Relaxed structures: amorphous Nb0.8Sc0.2O2.3 on GaN

The learned potential PET-MAD made the insulator by melting and quenching. DFT then relaxed each cell, the stacks only partly.

A periodic stack with two interfaces, and hydrogen caps where the channel is cut (Ga120H18N120Nb24O78Sc6), relaxed in r2SCAN:
366
Lattice="9.5674 5.5237 0 -9.5674 5.5237 0 0 0 46.953" pbc="T T T"
Ga 4.765 2.801 -0.005
Ga -9.537 5.529 0.003
Ga 3.218 5.531 -0.001
Ga -1.591 8.284 0.03
Ga 1.62 8.263 0.029
Ga -1.576 2.763 0.082
Ga 4.786 8.272 0.087
Ga 6.397 5.527 0.183
N -4.761 4.64 0.541
N 0.041 1.846 0.599
N 3.19 1.849 0.637
N -1.564 4.619 0.62
N 1.614 4.591 0.617
N -3.201 7.406 0.637
N 1.605 10.117 0.624
N -3.168 1.861 0.731
N 4.792 4.623 0.691
N -0.003 7.37 0.652
N 3.21 7.356 0.696
N -1.544 10.122 0.672
Ga -3.187 1.847 2.644
Ga 0.015 1.844 2.574
Ga 3.184 1.845 2.572
Ga -7.97 4.601 2.581
Ga -4.783 4.617 2.558
Ga -1.589 4.61 2.585
Ga 1.597 4.595 2.569
Ga 4.775 4.602 2.617
Ga -3.196 7.375 2.588
Ga 0 7.365 2.594
Ga 3.19 7.357 2.616
Ga -1.58 10.123 2.616
N 0 0 3.237
N -4.784 2.762 3.237
N -1.595 2.762 3.237
N 1.595 2.762 3.237
N 4.784 2.762 3.237
N -6.378 5.524 3.237
N -3.189 5.524 3.237
N 0 5.524 3.237
N 3.189 5.524 3.237
N 6.378 5.524 3.237
N -1.595 8.286 3.237
N 1.595 8.286 3.237
Ga 0 0 5.194
Ga -4.784 2.762 5.194
Ga -1.595 2.762 5.194
Ga 1.595 2.762 5.194
Ga 4.784 2.762 5.194
Ga -6.378 5.524 5.194
Ga -3.189 5.524 5.194
Ga 0 5.524 5.194
Ga 3.189 5.524 5.194
Ga 6.378 5.524 5.194
Ga -1.595 8.286 5.194
Ga 1.595 8.286 5.194
N -3.189 1.841 5.835
N 0 1.841 5.835
N 3.189 1.841 5.835
N -7.973 4.603 5.835
N -4.784 4.603 5.835
N -1.595 4.603 5.835
N 1.595 4.603 5.835
N 4.784 4.603 5.835
N 7.973 4.603 5.835
N -3.189 7.365 5.835
N 0 7.365 5.835
N 3.189 7.365 5.835
Ga -3.189 1.841 7.792
Ga 0 1.841 7.792
Ga 3.189 1.841 7.792
Ga -7.973 4.603 7.792
Ga -4.784 4.603 7.792
Ga -1.595 4.603 7.792
Ga 1.595 4.603 7.792
Ga 4.784 4.603 7.792
Ga 7.973 4.603 7.792
Ga -3.189 7.365 7.792
Ga 0 7.365 7.792
Ga 3.189 7.365 7.792
N 0 0 8.432
N -4.784 2.762 8.432
N -1.595 2.762 8.432
N 1.595 2.762 8.432
N 4.784 2.762 8.432
N -6.378 5.524 8.432
N -3.189 5.524 8.432
N 0 5.524 8.432
N 3.189 5.524 8.432
N 6.378 5.524 8.432
N -1.595 8.286 8.432
N 1.595 8.286 8.432
Ga 0 0 10.389
Ga -4.784 2.762 10.389
Ga -1.595 2.762 10.389
Ga 1.595 2.762 10.389
Ga 4.784 2.762 10.389
Ga -6.378 5.524 10.389
Ga -3.189 5.524 10.389
Ga 0 5.524 10.389
Ga 3.189 5.524 10.389
Ga 6.378 5.524 10.389
Ga -1.595 8.286 10.389
Ga 1.595 8.286 10.389
N -3.189 1.841 11.029
N 0 1.841 11.029
N 3.189 1.841 11.029
N -7.973 4.603 11.029
N -4.784 4.603 11.029
N -1.595 4.603 11.029
N 1.595 4.603 11.029
N 4.784 4.603 11.029
N 7.973 4.603 11.029
N -3.189 7.365 11.029
N 0 7.365 11.029
N 3.189 7.365 11.029
H -3.189 1.841 12.049
H 0 1.841 12.049
H 3.189 1.841 12.049
H -7.973 4.603 12.049
H -1.595 4.603 12.049
H 4.784 4.603 12.049
H -3.189 7.365 12.049
H 0 7.365 12.049
H 3.189 7.365 12.049
H -3.189 1.841 16.009
H 0 1.841 16.009
H 3.189 1.841 16.009
H -7.973 4.603 16.009
H -1.595 4.603 16.009
H 4.784 4.603 16.009
H -3.189 7.365 16.009
H 0 7.365 16.009
H 3.189 7.365 16.009
N -3.189 1.841 17.029
N 0 1.841 17.029
N 3.189 1.841 17.029
N -7.973 4.603 17.029
N -4.784 4.603 17.029
N -1.595 4.603 17.029
N 1.595 4.603 17.029
N 4.784 4.603 17.029
N 7.973 4.603 17.029
N -3.189 7.365 17.029
N 0 7.365 17.029
N 3.189 7.365 17.029
Ga 0 0 17.669
Ga -4.784 2.762 17.669
Ga -1.595 2.762 17.669
Ga 1.595 2.762 17.669
Ga 4.784 2.762 17.669
Ga -6.378 5.524 17.669
Ga -3.189 5.524 17.669
Ga 0 5.524 17.669
Ga 3.189 5.524 17.669
Ga 6.378 5.524 17.669
Ga -1.595 8.286 17.669
Ga 1.595 8.286 17.669
N 0 0 19.626
N -4.784 2.762 19.626
N -1.595 2.762 19.626
N 1.595 2.762 19.626
N 4.784 2.762 19.626
N -6.378 5.524 19.626
N -3.189 5.524 19.626
N 0 5.524 19.626
N 3.189 5.524 19.626
N 6.378 5.524 19.626
N -1.595 8.286 19.626
N 1.595 8.286 19.626
Ga -3.189 1.841 20.266
Ga 0 1.841 20.266
Ga 3.189 1.841 20.266
Ga -7.973 4.603 20.266
Ga -4.784 4.603 20.266
Ga -1.595 4.603 20.266
Ga 1.595 4.603 20.266
Ga 4.784 4.603 20.266
Ga 7.973 4.603 20.266
Ga -3.189 7.365 20.266
Ga 0 7.365 20.266
Ga 3.189 7.365 20.266
N -3.189 1.841 22.223
N 0 1.841 22.223
N 3.189 1.841 22.223
N -7.973 4.603 22.223
N -4.784 4.603 22.223
N -1.595 4.603 22.223
N 1.595 4.603 22.223
N 4.784 4.603 22.223
N 7.973 4.603 22.223
N -3.189 7.365 22.223
N 0 7.365 22.223
N 3.189 7.365 22.223
Ga 0 0 22.863
Ga -4.784 2.762 22.863
Ga -1.595 2.762 22.863
Ga 1.595 2.762 22.863
Ga 4.784 2.762 22.863
Ga -6.378 5.524 22.863
Ga -3.189 5.524 22.863
Ga 0 5.524 22.863
Ga 3.189 5.524 22.863
Ga 6.378 5.524 22.863
Ga -1.595 8.286 22.863
Ga 1.595 8.286 22.863
N 0 0 24.82
N -4.784 2.762 24.82
N -1.595 2.762 24.82
N 1.595 2.762 24.82
N 4.784 2.762 24.82
N -6.378 5.524 24.82
N -3.189 5.524 24.82
N 0 5.524 24.82
N 3.189 5.524 24.82
N 6.378 5.524 24.82
N -1.595 8.286 24.82
N 1.595 8.286 24.82
Ga 1.588 4.621 25.434
Ga 7.961 4.601 25.448
Ga -0.018 1.846 25.461
Ga -7.966 4.601 25.454
Ga -4.773 4.609 25.476
Ga -1.601 4.613 25.495
Ga 4.785 4.605 25.494
Ga 3.189 7.349 25.463
Ga -6.366 7.359 25.474
Ga -3.193 7.36 25.471
Ga -0.004 7.359 25.479
Ga 6.38 7.358 25.451
N -7.962 4.599 27.393
N -4.773 4.613 27.423
N -1.627 4.633 27.434
N 1.55 4.61 27.36
N 4.782 4.597 27.445
N 7.955 4.605 27.369
N -0.016 7.349 27.445
N 3.178 7.302 27.396
N 6.372 7.344 27.37
N -3.215 7.367 27.399
N -0.033 1.862 27.47
N -6.389 7.354 27.494
Ga 1.581 2.795 27.854
Ga -1.623 8.281 28.01
Ga 1.595 8.258 27.994
Ga 4.781 8.26 27.959
Ga -0.001 11.027 27.968
Ga -1.674 2.796 28.1
Ga 4.796 2.782 28.123
Ga -6.373 5.487 28.101
Ga -0.016 5.505 28.122
Ga 3.161 5.465 28.137
Ga 6.371 5.529 28.065
Ga -3.21 5.561 28.134
O 2.894 4.835 29.799
O 1.833 8.231 29.814
O 4.698 8.167 29.785
O -1.768 8.466 29.84
O -0.12 10.826 29.782
O -2.103 2.992 29.853
O -6.267 5.168 29.922
O -0.005 5.261 29.935
O 6.54 5.633 29.921
O -4.602 8.112 29.929
O -3.122 5.818 29.999
Nb 3.175 9.035 30.763
Nb -1.485 10.11 30.768
O 0.538 2.643 31.04
Sc -1.664 4.756 30.973
Sc 6.164 7.444 31.087
Sc 1.593 4.647 31.188
Nb -3.629 7.373 31.313
O 7.818 6.281 32.028
O 1.967 6.468 32.224
O 4.355 7.903 32.202
O -2.898 8.973 32.153
O -2.33 3.235 32.305
O -0.47 9.583 32.267
Nb -0.634 2.306 32.373
O -2.143 6.201 32.42
O -4.971 6.98 32.448
O 2.346 9.262 32.419
O -0.188 4.503 32.671
O 2.408 3.624 32.934
Nb 2.79 7.57 33.369
Nb -1.65 9.37 33.776
Sc 3.344 2.02 34.031
O 0.308 2.14 33.998
Nb -1.132 5.778 34.069
Nb 1.257 4.12 34.387
O 4.003 6.396 34.419
O -1.179 7.727 34.359
O 0.829 6.004 34.541
O 6.331 4.566 34.589
O -7.02 5.886 34.841
O -0.386 10.362 34.795
O 1.981 8.623 34.881
O -2.571 1.562 35.081
O -0.606 4.113 35.197
O -2.565 5.713 35.269
O -4.681 7.469 35.267
O 2.368 3.299 35.523
Nb 5.518 6.089 35.466
Nb 1.357 10.256 35.574
Sc -0.865 2.216 35.918
Nb -3.677 6.707 36.538
O 4.927 7.603 36.724
O 0.353 0.886 36.762
O -2.284 7.96 36.978
O 5.361 4.982 37.09
O -4.123 5.024 37.43
O 1.435 9.776 37.44
O -1.99 2.83 37.569
Nb -3.742 3.218 37.83
O 7.993 4.774 37.995
O -4.497 7.792 38.017
Nb 6.277 3.703 38.07
Nb 0.139 10.804 38.427
O 0.344 1.467 39.487
O -4.278 2.876 39.582
O 6.168 3.942 39.987
O 0.242 9.821 40.009
O -1.545 3.751 40.642
O 7.443 6.307 40.648
O 2.589 8.605 40.608
Nb -0.755 1.939 40.887
O 4.673 6.348 40.971
Nb 4.213 8.332 41.241
Nb 5.899 5.122 41.426
O -4.587 4.571 41.585
Sc 0.784 8.969 41.67
Nb -2.687 4.577 41.881
O -2.373 6.401 42.215
O 0.052 1.628 42.506
O -3.337 2.762 42.649
O 4.823 4.112 42.633
O -1.091 9.448 42.558
O -7.958 4.89 42.736
O 2.943 1.993 42.86
O 0.37 7.154 42.911
O 3.313 7.573 42.888
O 2.125 4.883 42.986
O 6.868 5.799 43.045
O -1.416 4.44 43.34
Nb 3.323 3.64 43.824
Nb -7.845 6.414 43.754
Nb -1.295 6.223 43.923
Nb 2.024 6.644 43.876
Nb -1.5 10.1 44.176
Nb -3.163 1.839 44.303
O 1.698 2.703 44.974
O 9.509 5.503 45.017
O 3.131 5.411 45.119
O -6.787 5.693 45.107
O 0.169 5.781 45.1
O -1.549 8.428 45.083
O -1.772 2.581 45.192
O 4.506 3.034 45.166
O -2.653 5.96 45.163
O 1.829 7.946 45.214
O 4.94 7.934 45.229
O 6.608 5.549 45.308
Ga 1.634 2.771 46.822
Ga 0.05 5.536 46.943
Ga -6.397 5.555 46.894
Ga -3.136 5.581 46.917
